Relaxed crystal structures

Sr4Pd5PtP6 (Immm), relaxed in r2SCAN:
{"group": "Immm", "cell": {"a": 4.232, "b": 4.191, "c": 34.386}, "sites": [["Sr", "4i", 0, 0, 0.3225], ["Sr", "4j", 0.5, 0, 0.4273], ["Pd", "2a", 0, 0, 0], ["Pd", "4j", 0.5, 0, 0.1098], ["Pd", "4j", 0.5, 0, 0.2495], ["Pt", "2c", 0.5, 0.5, 0], ["P", "4i", 0, 0, 0.1456], ["P", "4i", 0, 0, 0.2113], ["P", "4j", 0.5, 0, 0.0401]]}

Mg4Pd5PtP6 (Immm), relaxed in r2SCAN:
{"group": "Immm", "cell": {"a": 4.106, "b": 3.713, "c": 34.203}, "sites": [["Mg", "4i", 0, 0, 0.3257], ["Mg", "4j", 0.5, 0, 0.4282], ["Pd", "2a", 0, 0, 0], ["Pd", "4j", 0.5, 0, 0.1117], ["Pd", "4j", 0.5, 0, 0.2376], ["Pt", "2c", 0.5, 0.5, 0], ["P", "4i", 0, 0, 0.1435], ["P", "4i", 0, 0, 0.2063], ["P", "4j", 0.5, 0, 0.0445]]}

Sr4Pd5ZnP6 (Immm), relaxed in r2SCAN:
{"group": "Immm", "cell": {"a": 4.163, "b": 4.197, "c": 35.139}, "sites": [["Sr", "4i", 0, 0, 0.3215], ["Sr", "4j", 0.5, 0, 0.424], ["Pd", "2a", 0, 0, 0], ["Pd", "4j", 0.5, 0, 0.1116], ["Pd", "4j", 0.5, 0, 0.2495], ["Zn", "2c", 0.5, 0.5, 0], ["P", "4i", 0, 0, 0.1474], ["P", "4i", 0, 0, 0.2117], ["P", "4j", 0.5, 0, 0.0436]]}

Sr4Pd5ZnP6 (C2/m), relaxed in r2SCAN:
{"group": "I2/m", "cell": {"a": 4.23, "b": 4.157, "c": 35.07, "beta": 91.48}, "sites": [["Sr", "4i", 0.0162, 0, 0.3214], ["Sr", "4i", 0.037, 0.5, 0.4238], ["Pd", "2a", 0, 0, 0], ["Pd", "4i", -0.0345, 0.5, 0.1115], ["Pd", "4i", -0.0032, 0.5, 0.2493], ["Zn", "2c", 0.5, 0.5, 0], ["P", "4i", -0.0218, 0, 0.1473], ["P", "4i", -0.0076, 0, 0.2118], ["P", "4i", -0.0491, 0.5, 0.0433]]}

Ca4Pd5PtP6 (Immm), relaxed in r2SCAN:
{"group": "Immm", "cell": {"a": 4.14, "b": 4.033, "c": 34.019}, "sites": [["Ca", "4i", 0, 0, 0.3223], ["Ca", "4j", 0.5, 0, 0.4278], ["Pd", "2a", 0, 0, 0], ["Pd", "4j", 0.5, 0, 0.1107], ["Pd", "4j", 0.5, 0, 0.2487], ["Pt", "2c", 0.5, 0.5, 0], ["P", "4i", 0, 0, 0.1452], ["P", "4i", 0, 0, 0.2099], ["P", "4j", 0.5, 0, 0.0419]]}

Ba4Pd5PtP6 (Immm), relaxed in r2SCAN:
{"group": "Immm", "cell": {"a": 4.351, "b": 4.379, "c": 34.765}, "sites": [["Ba", "4i", 0, 0, 0.3231], ["Ba", "4j", 0.5, 0, 0.4264], ["Pd", "2a", 0, 0, 0], ["Pd", "4j", 0.5, 0, 0.1088], ["Pd", "4j", 0.5, 0, 0.2496], ["Pt", "2c", 0.5, 0.5, 0], ["P", "4i", 0, 0, 0.1473], ["P", "4i", 0, 0, 0.2133], ["P", "4j", 0.5, 0, 0.0382]]}

BaPd2P2 (I4/mmm), relaxed in r2SCAN:
{"group": "I4/mmm", "cell": {"a": 4.397, "c": 9.819}, "sites": [["Ba", "2a", 0, 0, 0], ["Pd", "4d", 0, 0.5, 0.25], ["P", "4e", 0, 0, 0.3836]]}
